Relaxed point defects in VAsO5 (P4/n)

Each is one defect in a periodic cell, named by the atoms that it adds and removes. Nearby atoms may have rearranged, and its site needn't be the most stable one. Unless it was free, the lattice is the bulk crystal's, which may come from another functional.

One interstitial H atom (As12HO60V12, charge +1), loosely relaxed in r2SCAN+rVV10:
85
Lattice="6.3129 -6.3129 4.1144 -6.3129 -6.3129 -4.1144 6.3129 0 -8.2287" pbc="T T T"
O 1.236 -6.583 -11.259
V 1.576 -4.825 -10.933
As 1.584 -7.923 -10.246
O 4.358 -9.703 -9.319
O 2.915 -7.527 -9.288
O -1.183 -6.083 -9.334
O 1.62 -4.745 -9.34
O 4.375 -3.39 -9.301
O 6.108 -10.672 -7.168
O 4.727 -7.907 -7.199
O 1.957 -2.942 -7.154
O 4.751 -1.602 -7.195
O 1.927 -9.247 -7.142
O 1.22 -6.554 -7.139
O 7.5 -6.522 -7.112
O 3.399 -5.115 -7.12
O -0.215 -4.387 -7.149
O 6.081 -4.366 -7.141
V 1.593 -4.75 -6.72
V 7.892 -4.706 -6.727
As 4.76 -11.046 -6.179
As 1.565 -7.903 -6.171
As -1.552 -4.756 -6.171
As 4.748 -4.746 -6.158
As 7.875 -7.802 -6.079
V -1.579 -7.907 -5.589
V 4.71 -7.899 -5.603
V 4.738 -1.59 -5.595
O 4.408 -9.714 -5.188
O 0.236 -8.266 -5.186
O 6.558 -8.32 -5.183
O -3.39 -7.528 -5.187
O 2.923 -7.55 -5.204
O -1.202 -6.098 -5.195
O 5.126 -6.103 -5.199
O 4.39 -3.402 -5.183
O 6.552 -1.954 -5.172
O 2.934 -1.219 -5.208
O 9.246 -7.518 -5.145
O 1.579 -4.736 -5.123
O 7.885 -4.696 -5.127
O 1.921 -9.252 -3.095
O -1.605 -7.886 -3.097
O 7.56 -6.559 -3.072
O -2.915 -5.002 -3.088
O 4.73 -1.598 -3.073
O 3.402 -11.407 -3.019
O -0.237 -10.701 -3.025
O 4.701 -7.873 -3.038
O 1.284 -6.559 -3.04
O 3.401 -5.075 -3.047
O 9.729 -5.086 -3.037
O -0.224 -4.393 -3.026
O 6.082 -4.426 -2.984
O 1.94 -2.915 -3.036
V 1.587 -11.053 -2.638
V 1.592 -4.726 -2.634
V 7.911 -4.745 -2.625
As 1.561 -7.927 -2.098
As 7.924 -7.893 -2.096
As -1.578 -4.723 -2.06
As 1.59 -1.579 -2.054
As 4.718 -4.745 -2.032
V -1.587 -7.895 -1.499
V 4.782 -7.916 -1.445
O 4.437 -9.732 -1.06
O 0.212 -8.262 -1.123
O 6.574 -8.222 -1.105
O -1.254 -6.077 -1.097
O 4.371 -3.404 -1.055
O 0.244 -1.941 -1.077
O 1.598 -11.006 -1.03
O 2.841 -7.775 -0.966
O 4.955 -6.105 -1.03
O 7.917 -4.773 -1.027
O 1.598 -4.741 -1.036
H 2.419 -8.688 0.189
O 1.963 -9.108 1.044
O 4.735 -7.9 1.051
O 7.53 -6.547 1.094
O 3.378 -5.114 1.111
O 1.946 -2.914 1.077
As 4.733 -4.74 2.065
V 4.759 -7.892 2.654
O 5.105 -6.079 3.046

One interstitial H atom (As12HO60V12, charge -1, atomic moments summing to 1.9 μB), loosely relaxed in r2SCAN+rVV10:
85
Lattice="6.3129 -6.3129 4.1144 -6.3129 -6.3129 -4.1144 6.3129 0 -8.2287" pbc="T T T"
O 1.211 -6.532 -11.28
V 1.571 -4.726 -10.849
As 1.597 -7.872 -10.305
O 4.359 -9.713 -9.301
O 2.89 -7.478 -9.31
O -1.221 -6.071 -9.316
O 1.555 -4.731 -9.25
O 4.352 -3.346 -9.294
O 4.708 -7.896 -7.285
O 1.917 -9.21 -7.168
O 1.19 -6.529 -7.157
O 7.536 -6.539 -7.159
O -0.244 -4.354 -7.154
O 1.938 -2.908 -7.16
O 4.737 -1.554 -7.214
O 6.075 -10.681 -7.14
O 3.383 -5.069 -7.133
O 6.078 -4.326 -7.135
V 1.572 -4.725 -6.75
V 7.893 -4.725 -6.776
As 4.722 -11.029 -6.163
As 1.573 -7.867 -6.175
As 7.884 -7.887 -6.175
As -1.581 -4.732 -6.182
As 4.74 -4.722 -6.161
V 4.723 -7.881 -5.655
V -1.604 -7.908 -5.621
V 4.749 -1.565 -5.615
O 1.57 -11.021 -5.177
O 4.312 -9.712 -5.204
O 6.558 -8.297 -5.229
O 0.215 -8.243 -5.221
O -3.4 -7.523 -5.219
O 2.887 -7.472 -5.208
O 9.237 -7.492 -5.22
O -1.222 -6.08 -5.22
O 5.138 -6.053 -5.214
O 1.556 -4.728 -5.15
O 7.903 -4.725 -5.174
O 4.361 -3.368 -5.203
O 6.549 -1.93 -5.233
O 2.923 -1.193 -5.217
H -0.612 -7.22 -3.238
O 4.751 -7.893 -3.096
O 7.524 -6.533 -3.05
O 6.072 -4.365 -3.059
O 4.717 -1.586 -3.107
O 3.384 -11.414 -3.033
O -0.229 -10.675 -3.029
O 1.957 -9.243 -3.001
O -1.417 -7.75 -3.023
O 1.124 -6.603 -2.981
O 3.385 -5.151 -3.032
O -2.927 -5.098 -2.981
O 9.702 -5.096 -3.04
O -0.276 -4.379 -3.009
O 1.946 -2.915 -3.048
V 7.891 -4.708 -2.663
V 1.57 -11.047 -2.63
V 1.56 -4.739 -2.604
As 7.902 -7.872 -2.08
As 4.727 -4.747 -2.092
As 1.572 -1.582 -2.085
As 1.59 -7.91 -2.007
As -1.59 -4.715 -2.002
V 4.757 -7.886 -1.498
V -1.544 -7.85 -1.193
O 4.374 -9.7 -1.093
O 6.564 -8.244 -1.099
O 2.959 -7.505 -1.089
O 5.133 -6.071 -1.105
O 4.371 -3.4 -1.11
O 0.234 -1.927 -1.098
O 1.576 -11.062 -1.031
O 0.307 -8.288 -0.978
O -1.225 -5.995 -0.958
O 1.577 -4.723 -0.999
O 4.746 -7.882 1.019
O 1.975 -9.234 1.092
O 7.528 -6.541 1.064
O 3.402 -5.094 1.067
O 1.962 -2.904 1.068
As 4.727 -4.71 2.055
V 4.733 -7.866 2.618
O 5.107 -6.063 3.014

One interstitial H atom (As12HO60V12, atomic moments summing to 1 μB), loosely relaxed in r2SCAN+rVV10:
85
Lattice="6.3129 -6.3129 4.1144 -6.3129 -6.3129 -4.1144 6.3129 0 -8.2287" pbc="T T T"
O 1.212 -6.533 -11.281
V 1.577 -4.732 -10.854
As 1.6 -7.872 -10.306
O 4.37 -9.704 -9.304
O 2.904 -7.483 -9.32
O -1.226 -6.058 -9.313
O 1.553 -4.727 -9.255
O 4.358 -3.351 -9.282
O 4.705 -7.89 -7.263
O 1.914 -9.223 -7.177
O 1.201 -6.532 -7.166
O 7.528 -6.53 -7.161
O -0.247 -4.359 -7.157
O 1.931 -2.91 -7.162
O 4.736 -1.553 -7.204
O 6.075 -10.672 -7.15
O 3.378 -5.077 -7.142
O 6.083 -4.339 -7.133
V 1.564 -4.721 -6.754
V 7.899 -4.719 -6.751
As 4.729 -11.037 -6.185
As 1.562 -7.88 -6.202
As 7.894 -7.879 -6.199
As -1.585 -4.732 -6.182
As 4.73 -4.713 -6.181
V -1.602 -7.905 -5.628
V 4.72 -7.88 -5.644
V 4.749 -1.564 -5.605
O 6.526 -8.252 -5.257
O 4.356 -9.681 -5.228
O 0.226 -8.241 -5.22
O -3.396 -7.534 -5.217
O 2.914 -7.515 -5.236
O 9.221 -7.503 -5.21
O -1.222 -6.084 -5.224
O 5.088 -6.081 -5.233
O 1.554 -4.733 -5.154
O 7.897 -4.724 -5.151
O 4.364 -3.381 -5.198
O 6.552 -1.923 -5.229
O 2.925 -1.205 -5.209
H -0.569 -7.201 -3.239
O 4.751 -7.897 -3.091
O 7.527 -6.543 -3.052
O 6.057 -4.383 -3.064
O 4.719 -1.59 -3.112
O 3.385 -11.401 -3.042
O -0.231 -10.677 -3.033
O 1.95 -9.231 -3.008
O -1.385 -7.733 -3.014
O 1.156 -6.586 -2.987
O -2.917 -5.098 -2.981
O 3.364 -5.125 -3.026
O 9.697 -5.085 -3.042
O -0.257 -4.407 -2.992
O 1.92 -2.928 -3.036
V 7.88 -4.724 -2.661
V 1.571 -11.044 -2.63
V 1.555 -4.729 -2.621
As 7.902 -7.877 -2.072
As 4.726 -4.75 -2.077
As 1.565 -1.572 -2.071
As 1.596 -7.911 -1.999
As -1.596 -4.722 -1.983
V 4.761 -7.897 -1.491
V -1.542 -7.851 -1.211
O 4.38 -9.705 -1.081
O 6.564 -8.244 -1.089
O 2.958 -7.504 -1.079
O 5.116 -6.077 -1.095
O 7.878 -4.717 -1.061
O 4.373 -3.397 -1.108
O 0.232 -1.929 -1.088
O 1.58 -11.06 -1.032
O 0.305 -8.259 -0.971
O 1.576 -4.717 -1.023
O -1.213 -5.999 -0.946
O 4.739 -7.881 1.031
O 1.964 -9.235 1.084
O 7.531 -6.546 1.064
O 3.395 -5.087 1.076
O 1.954 -2.909 1.069
As 4.731 -4.706 2.055
V 4.729 -7.863 2.63
O 5.093 -6.061 3.023
